Relaxed crystal structures

Pd3AlH (P4/mbm), relaxed in r2SCAN:
{"group": "P4/mbm", "cell": {"a": 5.514, "c": 3.996}, "sites": [["Pd", "2a", 0, 0, 0], ["Pd", "4h", 0.2053, 0.7053, 0.5], ["Al", "2d", 0, 0.5, 0], ["H", "2b", 0, 0, 0.5]]}

Sr3Pd4H12 (Im-3m), relaxed in r2SCAN:
{"group": "Im-3m", "cell": {"a": 7.482}, "sites": [["Sr", "6b", 0, 0.5, 0.5], ["Pd", "8c", 0.25, 0.25, 0.25], ["H", "24h", 0, 0.252, 0.252]]}

La3Pd4H12 (Im-3m), relaxed in r2SCAN:
{"group": "Im-3m", "cell": {"a": 7.551}, "sites": [["La", "6b", 0, 0.5, 0.5], ["Pd", "8c", 0.25, 0.25, 0.25], ["H", "24h", 0, 0.2563, 0.2563]]}

Y2Pd3H9 (P6/mmm), relaxed in r2SCAN:
{"group": "P6/mmm", "cell": {"a": 7.784, "c": 3.762}, "sites": [["Y", "2d", "1/3", "2/3", 0.5], ["Pd", "3f", 0.5, 0, 0], ["H", "3g", 0.5, 0, 0.5], ["H", "6l", 0.2293, 0.4586, 0]]}

Sr2Pd3H9 (P4/mmm), relaxed in r2SCAN:
{"group": "P4/mmm", "cell": {"a": 3.725, "c": 10.947}, "sites": [["Sr", "2g", 0, 0, 0.3161], ["Pd", "2h", 0.5, 0.5, 0.1544], ["Pd", "1d", 0.5, 0.5, 0.5], ["H", "1c", 0.5, 0.5, 0], ["H", "2h", 0.5, 0.5, 0.3224], ["H", "4i", 0, 0.5, 0.1519], ["H", "2e", 0, 0.5, 0.5]]}

Ac3Pd4H12 (Im-3m), relaxed in r2SCAN:
{"group": "Im-3m", "cell": {"a": 7.732}, "sites": [["Ac", "6b", 0, 0.5, 0.5], ["Pd", "8c", 0.25, 0.25, 0.25], ["H", "24h", 0, 0.2551, 0.2551]]}

Sr3Pd4H11 (Fmm2), relaxed in r2SCAN:
{"group": "Fmm2", "cell": {"a": 7.593, "b": 10.476, "c": 10.545}, "sites": [["Sr", "4a", 0, 0, 0.5], ["Sr", "8c", 0, 0.2506, 0.2502], ["Pd", "8d", 0.2549, 0, 0.2497], ["Pd", "8b", 0.25, 0.25, 0.0006], ["H", "4a", 0, 0, 0.7434], ["H", "8c", 0, 0.252, 0.001], ["H", "16e", 0.2506, 0.1235, 0.1278], ["H", "16e", 0.2568, 0.1233, 0.8706]]}

Sr3Pd3AlH12 (R-3m), relaxed in r2SCAN:
{"group": "R-3m", "cell": {"a": 10.693, "c": 6.481}, "sites": [["Sr", "9e", 0.5, 0, 0], ["Pd", "9d", 0.5, 0, 0.5], ["Al", "3b", 0, 0, 0.5], ["H", "18f", 0.2529, 0, 0], ["H", "18h", 0.9176, 0.0824, 0.3441]]}

Ce3Pd4H12 (Im-3m), relaxed in r2SCAN:
{"group": "Im-3m", "cell": {"a": 7.49}, "sites": [["Ce", "6b", 0, 0.5, 0.5], ["Pd", "8c", 0.25, 0.25, 0.25], ["H", "24h", 0, 0.2566, 0.2566]]}

Sr3Pd4H12 (P4/mmm), relaxed in r2SCAN:
{"group": "P4/mmm", "cell": {"a": 7.43, "c": 3.786}, "sites": [["Sr", "1c", 0.5, 0.5, 0], ["Sr", "2f", 0, 0.5, 0], ["Pd", "4k", 0.2467, 0.2467, 0.5], ["H", "4j", 0.2484, 0.2484, 0], ["H", "4m", 0.2512, 0, 0.5], ["H", "4o", 0.2468, 0.5, 0.5]]}

Sr3Pd4H12 (P-6m2), relaxed in r2SCAN:
{"group": "P-6m2", "cell": {"a": 5.315, "c": 9.255}, "sites": [["Sr", "2g", 0, 0, 0.2268], ["Sr", "1d", "1/3", "2/3", 0.5], ["Pd", "2h", "1/3", "2/3", 0.1443], ["Pd", "2i", "2/3", "1/3", 0.3553], ["H", "6n", 0.496, 0.504, 0.254], ["H", "3j", 0.1999, 0.8001, 0], ["H", "3k", 0.8167, 0.1833, 0.5]]}
